Relaxed structures: Cmcm NaAlF4(010) on I41/amd TiO2(101)

2 cells of NaAlF4(010) on 2 of TiO2(101), with [100] along [010]; the film is strained by +5.0% and −1.8% in the plane and −1.0% along its normal. The learned potential PET-MAD placed the film on the substrate, for up to three pairs of terminations. DFT then relaxed up to 6 Å on each side of the interface, with the rest of the substrate held and the rest of the film rigid, and the same atoms of each slab alone.

The interface (12 Al, 48 F, 12 Na, 48 O and 24 Ti atoms), relaxed in r2SCAN+rVV10:
144
Lattice="3.7853 0 0 0 10.2416 0 0 0 56" pbc="T T F"
O 3.781 0.949 7.114
O 1.888 6.07 7.114
O 1.89 3.062 7.747
O 3.783 8.183 7.747
Ti 3.782 2.561 7.968
Ti 1.889 7.681 7.968
O 3.782 4.516 8.518
Ti 1.884 4.893 8.536
O 1.89 9.636 8.518
Ti 3.777 10.013 8.536
O 3.784 1.625 9.477
O 1.891 6.746 9.477
O 1.891 4.502 10.575
O 3.784 9.622 10.575
Ti 0.004 1.137 11.372
Ti 1.897 6.258 11.372
O 1.893 1.54 11.498
O 0 6.661 11.498
O 0 3.019 12.054
O 1.893 8.139 12.054
Ti 1.893 3.386 12.199
Ti 0 8.506 12.199
O 0 0.108 12.933
O 1.893 5.229 12.933
O 1.893 3.053 14.104
O 0 8.174 14.104
Ti 1.893 4.897 14.837
Ti 0 10.018 14.837
O 1.893 0.143 14.983
O 0 5.264 14.983
O 0 1.62 15.571
O 1.893 6.74 15.571
Ti 1.893 1.986 15.717
Ti 0 7.107 15.717
O 1.893 3.83 16.45
O 0 8.951 16.45
O 1.893 1.654 17.621
O 0 6.775 17.621
Ti 1.893 3.498 18.355
Ti 0 8.618 18.355
O 0 3.865 18.501
O 1.893 8.985 18.501
O 0 0.221 19.088
O 1.893 5.341 19.088
Ti 1.893 0.588 19.234
Ti 0 5.708 19.234
O 1.893 2.431 19.968
O 0 7.552 19.968
O 1.893 0.255 21.139
O 0 5.376 21.139
Ti 1.893 2.099 21.872
Ti 0 7.219 21.872
O 0.007 2.458 22.001
O 1.886 7.579 22.001
O 1.9 3.938 22.586
O 3.778 9.059 22.586
Ti 0.002 4.339 22.708
Ti 1.891 9.46 22.708
O 1.92 0.991 23.493
O 3.758 6.112 23.493
O 0.047 3.881 24.609
O 1.845 9.002 24.609
Ti 1.943 0.67 25.499
O 0.041 1.04 25.543
Ti 3.735 5.791 25.498
O 1.851 6.161 25.544
Ti 0.054 2.986 26.151
Ti 1.838 8.107 26.151
O 1.937 2.477 26.31
O 3.741 7.598 26.31
O 3.692 4.622 26.94
O 1.985 9.743 26.94
F 0.892 1.132 29.102
Na 2.86 4.942 29.117
F 0.994 6.253 29.103
Na 2.812 10.063 29.119
F 0.955 3.624 29.256
F 0.932 8.745 29.256
Al 0.933 2.307 30.391
Al 0.953 7.428 30.391
F 2.823 2.278 30.461
F 2.849 7.399 30.462
F 0.94 0.96 31.635
F 0.945 6.081 31.635
F 0.93 3.518 31.742
F 0.956 8.639 31.741
F 2.834 4.862 32.917
F 2.838 9.982 32.916
Al 0.941 4.851 32.964
Al 0.945 9.972 32.964
F 0.944 0.978 34.21
F 0.942 3.617 34.213
F 0.944 6.099 34.21
F 0.942 8.738 34.213
Na 2.835 2.298 34.511
Na 2.835 7.418 34.511
Na 0.943 4.858 36.178
Na 0.943 9.979 36.178
F 2.836 1.056 36.477
F 2.835 3.539 36.479
F 2.836 6.176 36.477
F 2.835 8.66 36.479
Al 2.835 2.296 37.726
Al 2.835 7.417 37.726
F 0.943 2.296 37.778
F 0.943 7.417 37.778
F 2.835 1.015 38.997
F 2.835 3.573 39.002
F 2.835 6.136 38.997
F 2.835 8.694 39.002
F 0.943 4.855 40.22
F 0.943 9.976 40.22
Al 2.835 4.857 40.271
Al 2.835 9.977 40.271
F 2.837 0.978 41.519
F 2.835 3.617 41.522
F 2.837 6.099 41.519
F 2.835 8.738 41.522
Na 0.943 2.298 41.819
Na 0.943 7.418 41.819
Na 2.836 4.858 43.486
Na 2.836 9.979 43.486
F 0.944 1.056 43.785
F 0.943 3.539 43.788
F 0.944 6.176 43.785
F 0.943 8.66 43.788
Al 0.946 2.296 45.033
Al 0.946 7.416 45.033
F 2.837 2.297 45.087
F 2.837 7.418 45.087
F 0.944 1.006 46.305
F 0.945 3.572 46.317
F 0.944 6.127 46.305
F 0.945 8.693 46.317
F 2.836 4.852 47.544
F 2.836 9.973 47.544
Al 0.944 4.857 47.621
Al 0.944 9.978 47.621
F 0.942 1.014 48.807
Na 2.833 2.305 48.775
F 0.941 3.595 48.823
F 0.942 6.135 48.807
Na 2.833 7.426 48.775
F 0.941 8.716 48.823

The strained slab of Cmcm NaAlF4(010) alone (12 Al, 48 F and 12 Na atoms), relaxed in r2SCAN+rVV10:
72
Lattice="3.7853 0 0 0 10.2416 0 0 0 33.6" pbc="T T F"
F 0.94 1.048 6.98
F 0.94 3.582 6.998
Na 2.833 4.876 7.009
F 0.94 6.169 6.981
F 0.94 8.703 6.998
Na 2.833 9.996 7.009
Al 0.94 2.307 8.182
Al 0.94 7.428 8.182
F 2.833 2.303 8.258
F 2.833 7.424 8.258
F 0.941 1.019 9.483
F 0.941 3.575 9.497
F 0.941 6.14 9.483
F 0.941 8.695 9.498
F 2.834 4.864 10.715
F 2.834 9.985 10.716
Al 0.942 4.865 10.767
Al 0.942 9.986 10.767
F 0.943 0.987 12.012
F 0.941 3.626 12.015
F 0.943 6.108 12.012
F 0.941 8.747 12.015
Na 2.834 2.306 12.313
Na 2.834 7.427 12.313
Na 0.942 4.867 13.98
Na 0.942 9.988 13.98
F 2.835 1.065 14.279
F 2.834 3.548 14.281
F 2.835 6.185 14.279
F 2.834 8.669 14.281
Al 2.834 2.305 15.528
Al 2.834 7.426 15.528
F 0.942 2.305 15.58
F 0.942 7.426 15.58
F 2.834 1.024 16.799
F 2.834 3.582 16.803
F 2.834 6.144 16.799
F 2.834 8.703 16.803
F 0.942 4.864 18.022
F 0.942 9.985 18.022
Al 2.834 4.865 18.073
Al 2.834 9.986 18.073
F 2.835 0.987 19.321
F 2.834 3.626 19.324
F 2.835 6.108 19.321
F 2.834 8.747 19.324
Na 0.942 2.306 19.622
Na 0.942 7.427 19.622
Na 2.834 4.867 21.288
Na 2.834 9.988 21.288
F 0.943 1.065 21.587
F 0.941 3.548 21.59
F 0.943 6.185 21.587
F 0.941 8.669 21.59
Al 0.945 2.304 22.836
Al 0.945 7.425 22.836
F 2.836 2.306 22.889
F 2.836 7.427 22.889
F 0.943 1.015 24.107
F 0.944 3.58 24.119
F 0.943 6.135 24.107
F 0.944 8.701 24.119
F 2.835 4.861 25.346
F 2.835 9.982 25.346
Al 0.943 4.866 25.423
Al 0.943 9.987 25.423
F 0.941 1.023 26.609
Na 2.832 2.314 26.578
F 0.94 3.604 26.625
F 0.941 6.144 26.609
Na 2.832 7.434 26.578
F 0.94 8.725 26.625
